Relaxed structures from a DFT study of interstitial O near the interface of amorphous Al2O3 on amorphous InGaZnO4

They can include metastable forms and reference structures, such as a clean host or a free molecule. Learned potentials proposed many of the starting structures, and made any amorphous part.

A periodic cell (Al104Ga40In40O317Zn40, charge -1, net moment 1 μB), relaxed in HSE06:
541
Lattice="11 11 0 -11 11 0 0 0 25.6374" pbc="T T T"
O 7.592 9.47 0.247
O 0.248 20.904 0.234
Ga -2.727 3.74 0.299
O -3.412 9.483 0.252
O 0.275 9.917 0.257
Ga -2.709 14.781 0.286
In 2.594 3.963 0.495
In 2.584 14.955 0.492
O -5.304 7.203 0.632
O 5.703 7.196 0.636
Zn -4.149 11.243 0.573
Zn 6.849 11.224 0.574
Zn -7.408 11.545 0.673
Zn 3.605 11.529 0.666
O -2.012 5.321 1.028
O -2.03 16.36 1.046
Ga -5.312 5.318 1.071
In -0.037 6.125 1.139
In -7.429 7.53 1.078
In 3.583 7.529 1.09
O 1.393 7.704 1.118
In -1.579 9.086 1.096
Ga -5.307 16.316 1.091
In -0.046 17.134 1.127
O 1.385 18.707 1.105
In -1.591 20.073 1.123
O 5.9 14.224 1.182
O -5.12 14.252 1.171
O 3.839 5.413 1.301
O 3.838 16.406 1.29
O -7.644 9.764 1.529
O 3.369 9.754 1.536
O -1.972 2.67 1.606
Zn -0.05 2.865 1.635
O -7.941 13.229 1.608
O 3.081 13.213 1.6
O -1.934 13.703 1.574
Zn -0.024 13.882 1.624
O 0.379 0.94 1.715
O 0.416 11.964 1.726
Zn 1.502 9.64 1.834
Zn -9.514 9.655 1.808
O -5.382 11.347 2.107
O 5.618 11.329 2.107
O 0.881 4.454 2.214
O 0.909 15.477 2.18
O -1.277 7.498 2.515
Ga -5.165 13.094 2.547
O -2.094 10.473 2.646
Ga 5.843 13.067 2.564
O -1.261 18.505 2.553
O 8.863 10.446 2.69
O -4.603 5.586 2.85
Zn -2.545 5.772 2.875
O -4.604 16.596 2.881
Zn -2.54 16.794 2.908
O -6.643 7.744 3.087
O 4.364 7.744 3.114
Ga -0.525 11.281 3.135
Ga 10.431 11.276 3.128
In -6.582 9.925 3.36
In 4.43 9.917 3.369
Ga -8.09 13.026 3.409
Ga 2.913 12.98 3.394
Zn -2.189 2.808 3.522
O 0.52 9.708 3.535
Zn -2.159 13.82 3.493
O 0.508 20.72 3.515
O 1.181 6.7 3.737
O 1.196 17.722 3.737
O -3.83 12.931 3.805
Ga -0.158 7.941 3.93
O 7.133 12.9 3.892
O 4.647 13.645 3.878
O -6.346 13.678 3.871
Ga 1.403 15.858 3.946
Ga 1.353 4.831 3.991
O -7.997 11.326 4.025
O 2.985 11.288 4.046
Zn 5.036 15.667 3.983
Ga -0.134 18.962 3.966
Zn -5.96 15.699 4.052
O -1.798 4.537 4.215
In -4.896 7.398 4.249
O -1.749 15.536 4.212
In 6.11 7.399 4.304
O -4.788 9.469 4.283
O 1.731 13.97 4.332
O -0.927 1.515 4.394
O 1.706 2.949 4.388
Zn 2.982 7.121 4.367
O 6.198 9.476 4.35
In -3.336 10.929 4.413
O -0.893 12.514 4.408
Zn 2.999 18.136 4.367
In 7.673 10.918 4.539
O 3.227 5.159 4.602
O 3.255 16.17 4.568
O -3.058 6.975 5.035
Zn -9.247 10.205 5.005
O -3.024 17.961 5.041
Zn 1.755 10.146 5.067
O -7.872 8.867 5.203
O 3.14 8.829 5.257
Ga -5.263 13.348 5.497
Ga 5.757 13.323 5.513
O 6.179 15.157 5.522
Zn 0.116 13.751 5.596
O -4.783 15.147 5.554
Zn 0.112 2.604 5.669
O -0.315 8.04 5.712
O 0.826 15.785 5.815
O -0.219 19.093 5.771
O 0.78 4.771 5.858
In -2.796 5.045 5.91
O 8.961 10.135 5.949
O -2.045 10.189 5.872
In -2.725 16.029 5.926
O 5.16 6.794 6.11
O -5.84 6.861 6.088
O -4.351 11.879 6.054
O 6.644 11.873 6.206
In 2.742 3.946 6.333
In 2.776 14.896 6.266
O -6.865 13.262 6.547
Zn 0.266 6.433 6.647
O 4.157 13.217 6.562
Zn 0.371 17.436 6.648
In -2.233 8.239 6.651
In -2.241 19.188 6.686
O 1.045 10.609 6.838
O -9.95 10.677 6.769
In 4.092 8.301 7.011
In -6.914 8.358 6.975
O 1.474 13.425 7.099
O -1.229 13.466 7.137
O -1.25 2.261 7.22
O 1.481 2.434 7.177
In -0.985 11.357 7.205
Zn -8.257 11.867 7.235
O -1.629 6.259 7.328
Zn 2.794 11.835 7.327
Zn 5.631 16.361 7.312
O -1.5 17.265 7.319
Zn -5.319 16.344 7.4
O -6.75 10.451 7.452
In 9.922 11.146 7.478
O 1.946 18.501 7.542
O 1.8 7.475 7.57
Ga 1.014 20.076 7.696
O -3.551 4.343 7.752
O 6.946 8.725 7.754
O -3.949 8.835 7.797
O 4.13 10.321 7.755
In -4.552 10.872 7.836
O -3.465 15.486 7.778
Ga 0.997 9.105 7.941
O 3.97 15.499 7.889
O 3.977 4.476 7.955
In 6.257 10.78 7.974
Ga -6.543 13.712 8.435
O -0.69 20.006 8.435
O -0.752 8.857 8.477
In 8.037 13.473 8.51
In -2.877 13.609 8.527
Ga 4.399 13.775 8.457
O -2.576 11.376 8.59
O -4.867 12.942 8.595
O 8.213 11.252 8.729
In 0.302 14.031 8.736
In 0.225 2.837 8.798
O 5.998 12.866 8.754
Zn -2.495 5.536 8.943
Zn -2.311 16.61 9.019
O 4.183 7.918 9.066
O -6.68 8.344 9.085
O -4.996 6.075 9.223
O -7.628 12.309 9.236
O 3.141 12.625 9.217
O -8.957 9.671 9.258
Ga -7.12 10.26 9.326
O -0.068 11.998 9.326
Zn 2.257 7.031 9.394
O -4.954 16.917 9.369
O -0.33 0.914 9.518
O 1.966 9.673 9.459
Zn 2.366 18.514 9.521
O -1.494 3.888 9.553
In 6.517 7.952 9.646
In -4.607 8.116 9.614
O -1.47 14.879 9.611
Ga 3.844 9.629 9.722
O 1.638 3.741 9.968
O -5.333 10.493 9.968
Zn 1.676 11.489 9.998
O 1.632 14.997 9.952
Ga -0.929 7.903 10.08
O 5.641 10.069 10.052
O -2.439 18.256 10.103
O -2.631 7.081 10.203
Ga -0.796 19.096 10.152
O -6.377 14.327 10.333
Ga 4.782 5.156 10.415
O 0.474 6.743 10.37
Zn -9.933 10.866 10.373
O 4.629 14.484 10.368
Ga 4.81 16.316 10.376
O 0.613 17.962 10.366
In -1.617 11.286 10.563
Zn -4.982 12.574 10.574
O -3.034 12.853 10.713
Zn 5.916 12.9 10.717
O 7.908 12.956 10.746
O 3.195 6.155 10.817
In 8.966 11.106 10.767
O 3.325 17.412 10.766
Ga -8.095 13.633 10.868
Ga 2.842 13.975 10.963
O -1.219 9.36 11.26
O -0.44 20.634 11.251
In -1.846 3.329 11.537
O -9.069 12.182 11.5
In 1.314 5.108 11.577
O 2.073 12.423 11.601
In 1.246 16.355 11.6
O 5.972 7.813 11.743
O 3.545 9.225 11.706
In -1.856 14.239 11.659
O -7.511 9.352 11.766
Ga -6.663 7.507 11.946
O -4.978 8.449 11.949
O -5.477 5.923 12.034
Zn -3.457 6.45 11.987
Ga 4.138 7.381 11.993
O 7.836 9.858 11.959
Zn 5.842 10.246 12.097
Zn -5.788 10.306 12.086
O 5.279 5.716 12.211
O 5.309 12.13 12.311
O -5.835 12.194 12.251
O -0.057 14.77 12.282
O -0.03 3.381 12.375
O 2.815 3.797 12.393
O 2.875 15.179 12.394
O -2.807 4.756 12.544
O -0.903 12.036 12.506
O -3.075 15.614 12.505
Zn -3.774 17.385 12.542
O 10.155 11.741 12.846
Ga 0.869 1.577 12.889
Ga 0.908 12.256 12.964
Ga -1.151 8.934 13.06
Ga -0.218 20.903 13.176
O -2.671 7.81 13.267
O 0.586 8.286 13.327
Ga -8.468 9.115 13.324
Ga 2.387 9.159 13.259
Zn 4.347 15.817 13.398
O 0.625 5.525 13.546
O 3.154 7.371 13.499
O 3.472 18.418 13.528
O 0.801 19.356 13.453
Zn 4.103 4.497 13.579
O 0.653 16.67 13.636
Ga 7.892 9.156 13.705
Ga -5.09 12.868 13.736
Ga -4.28 8.49 13.826
O 1.546 10.749 13.836
O -9.573 10.767 13.814
Ga 5.972 12.957 13.762
O 7.828 13.205 13.842
O -2.735 18.389 13.805
O -3.241 13.126 13.858
O -5.242 14.656 14.013
O 5.886 14.785 13.97
Al -3.272 4.067 14.104
O -4.687 10.235 14.092
Al -3.379 14.968 14.13
Al 0.058 15.059 14.081
Al 0.052 3.993 14.19
O 6.419 10.149 14.167
O 0.843 13.456 14.302
O 0.91 2.458 14.428
Al 0.715 6.968 14.507
O -1.468 9.988 14.532
O 9.482 9.872 14.592
Al 0.666 18.054 14.646
In -1.693 12.093 14.798
O -1.602 14.885 14.788
O -1.583 3.856 14.902
In 9.277 12.137 14.898
O -3.559 5.572 15.089
O 3.095 9.243 15.083
O -7.834 9.314 15.108
O -3.745 16.41 15.145
O 3.991 5.6 15.268
Al -7.305 7.532 15.347
Al 3.648 7.51 15.339
O -5.221 7.628 15.266
O 4.144 16.695 15.324
O -0.777 7.23 15.44
O 5.342 12.431 15.441
O 5.516 7.501 15.476
O -5.712 12.395 15.452
Al 1.925 10.436 15.614
Al -9.074 10.472 15.585
Al -2.428 17.603 15.582
O -0.741 18.287 15.647
O 1.928 6.772 15.72
Al -4.783 10.922 15.724
Al 6.185 10.887 15.738
O 2.022 17.816 15.71
O 3.059 14.4 15.785
O 3.025 3.38 15.853
Al -5.185 5.718 15.867
Al 5.653 5.741 15.922
Al -2.298 6.477 15.985
Al -1.144 8.96 15.953
Al 1.356 13.536 16.042
O 0.683 15.295 15.969
Al 2.45 16.066 16.04
Al 1.389 2.522 16.148
O 0.641 4.28 16.058
Al 2.412 5.063 16.112
Al -1.178 19.928 16.238
O 8.129 8.259 16.331
O -3.146 11.324 16.257
O 7.843 11.32 16.277
O -8.794 11.987 16.324
O 2.177 12.005 16.282
O 0.473 20.715 16.322
O -2.755 8.216 16.357
O 0.443 9.666 16.362
O -0.534 12.943 16.438
Al -6.425 13.759 16.438
Al 4.575 13.767 16.418
O -0.506 1.904 16.521
Al -1.269 14.668 16.625
Al -1.213 3.61 16.725
O -5.433 9.729 16.821
O 5.483 9.753 16.848
O -5.369 15.124 16.839
O 5.733 15.109 16.782
Al 6.441 8.162 16.909
Al -4.43 8.216 16.96
O -2.088 16.271 17.067
O -2.062 5.199 17.215
O -2.984 13.906 17.182
O -7.058 7.68 17.282
O 8.065 13.86 17.265
O -4.38 6.392 17.415
O 3.813 7.671 17.352
Al -3.74 15.502 17.517
O -4.443 17.347 17.473
Al -3.736 4.388 17.634
O -8.254 10.179 17.729
O 2.683 10.191 17.697
Al -6.797 9.316 17.848
Al 7.873 12.203 17.811
Al -3.121 12.253 17.767
O 2.484 16.231 17.816
O 2.455 5.222 17.877
Al 4.126 9.3 17.856
O -6.751 12.93 17.948
O 4.236 12.96 17.931
O 1.497 13.615 18.018
Al 1.008 20.621 18.033
O 1.511 2.595 18.075
Al 0.939 9.61 18.088
Al 2.582 12.067 18.126
Al -8.379 12.052 18.164
Al 2.693 17.895 18.303
Al 2.648 6.884 18.392
O -0.708 14.576 18.441
O -0.87 20.126 18.399
O -0.687 3.55 18.529
O 1.333 18.98 18.514
O 1.313 7.979 18.602
O -0.83 9.142 18.619
O -4.526 11.583 18.631
O 6.452 11.581 18.637
Al -0.147 12.851 18.625
Al 1.126 15.333 18.626
Al -0.134 1.813 18.673
Al 1.127 4.323 18.704
O -4.236 8.515 18.729
O 6.704 8.507 18.704
O -10.159 11.215 18.818
O 0.826 11.25 18.813
O -1.709 11.901 18.764
O 9.303 11.855 18.778
O 0.11 16.778 18.883
O 0.106 5.779 18.959
Al -3.808 17.808 19.141
Al -3.802 6.805 19.182
Al -1.58 16.097 19.168
Al -0.331 18.458 19.232
Al -1.557 5.088 19.259
Al -0.337 7.488 19.334
O -3.507 15.767 19.298
O -2.067 17.885 19.347
O -3.532 4.771 19.35
O -2.072 6.86 19.386
Al -5.891 12.543 19.471
Al 5.072 12.534 19.466
O -6.444 9.363 19.626
O 4.514 9.361 19.636
Al 9.466 10.306 19.606
Al -1.534 10.384 19.657
Al -4.624 10.002 19.785
Al 6.348 9.976 19.763
O -7.705 11.909 19.908
O 3.291 11.904 19.882
O 3.434 17.769 19.911
O 3.43 6.744 19.974
O 1.874 15.261 20.319
O 1.873 4.245 20.376
O -5.074 6.406 20.357
O 5.948 6.405 20.366
O 0.439 12.965 20.421
O -5.006 13.824 20.442
O 5.958 13.834 20.431
O 0.445 1.924 20.453
O -3.022 10.226 20.503
O 7.98 10.171 20.459
Al -6.167 7.787 20.736
Al 4.831 7.775 20.74
Al -10.024 11.2 20.704
Al 0.959 11.245 20.707
O -8.937 9.757 20.829
O 2.025 9.777 20.844
Al -4.82 15.642 20.759
Al 6.13 15.645 20.8
Al -7.257 10.489 20.93
Al 3.716 10.479 20.927
O -5.453 11.379 20.863
O 5.545 11.381 20.859
O -1.232 15.736 20.905
O -1.237 4.717 20.973
Al 2.932 16.503 21.029
O 0.102 18.522 20.956
O -0.558 21.357 21.034
Al 2.943 5.484 21.091
O 0.084 7.502 21.056
O -0.583 10.445 21.095
O -4.802 8.806 21.442
O 6.176 8.815 21.443
Al 1.295 2.997 21.501
Al 1.293 14.028 21.466
O 4.369 4.577 21.635
O 4.354 15.607 21.625
Al 0.049 5.795 21.841
Al 1.65 8.197 21.791
Al -4.393 12.69 21.806
Al 6.578 12.691 21.792
Al 0.029 16.822 21.76
Al 1.65 19.185 21.755
O -7.394 8.24 22
O 3.597 8.271 22.009
Al -3.407 9.638 22.12
Al 7.583 9.633 22.093
O 1.796 17.299 22.116
O 1.813 6.296 22.174
O -2.724 13.36 22.238
O 8.247 13.359 22.223
O -3.825 4.881 22.303
O -3.8 15.87 22.285
Al -2.149 4.208 22.405
Al -2.111 15.222 22.366
O -10.009 11.463 22.512
O 0.999 11.522 22.517
O -8.315 13.453 22.52
O 2.684 13.495 22.504
O 0.409 14.991 22.616
O 0.441 3.985 22.651
O -7.157 10.926 22.73
O 3.843 10.949 22.722
Al -0.41 21.24 22.841
Al -0.393 10.28 22.872
Al -6.859 14.378 22.91
Al 4.136 14.408 22.912
O -1.946 9.096 22.98
O 9.043 9.088 22.953
O -4.025 11.12 22.974
O 6.982 11.121 22.961
O -1.221 16.976 23.05
O -1.222 5.953 23.11
O -5.382 13.436 23.099
O 5.609 13.454 23.092
O 0.767 8.904 23.288
Al -8.546 11.844 23.308
Al 2.466 11.883 23.304
O 0.745 19.859 23.259
O -5.971 6.463 23.592
O 5.037 6.471 23.571
Al -6.857 7.926 23.633
Al 4.142 7.926 23.632
Al -4.423 5.784 23.715
Al -5.663 10.843 23.68
Al 5.337 10.832 23.666
Al -4.42 16.773 23.688
Al -1.719 7.488 23.767
Al 8.691 12.724 23.837
Al -1.725 18.485 23.752
Al -2.279 12.758 23.861
O 9.979 11.525 24.141
O -1.705 3.542 24.181
O -3.42 7.189 24.191
O -5.632 9.147 24.235
O 5.371 9.145 24.236
O -1 11.547 24.179
O -1.683 14.566 24.19
O -3.42 18.179 24.177
Al 0.083 3.914 24.337
Al 0.108 14.924 24.315
O -6.931 14.509 24.673
O 4.068 14.507 24.678
O 2.819 19.05 24.749
O 2.828 8.045 24.762
Al 1.046 8.414 25.02
O -8.863 11.528 24.966
O 2.158 11.533 24.959
Al -5.276 13.682 24.993
Al 5.714 13.666 24.996
Al 1.03 19.399 25.003
O -4.32 4.623 25.091
O 5.176 11.84 25.115
O -5.831 11.852 25.127
O -3.504 12.967 25.145
O 7.49 12.954 25.138
O -4.312 15.625 25.077
O 1.004 5.102 25.228
O -0.731 7.686 25.229
Al -4.438 8.244 25.197
Al 6.565 8.23 25.189
O 1.007 16.125 25.206
O -0.748 18.675 25.223
O 0.524 2.548 25.337
O 0.576 13.568 25.327
Al 0.426 0.729 25.493
Al 0.458 11.743 25.506
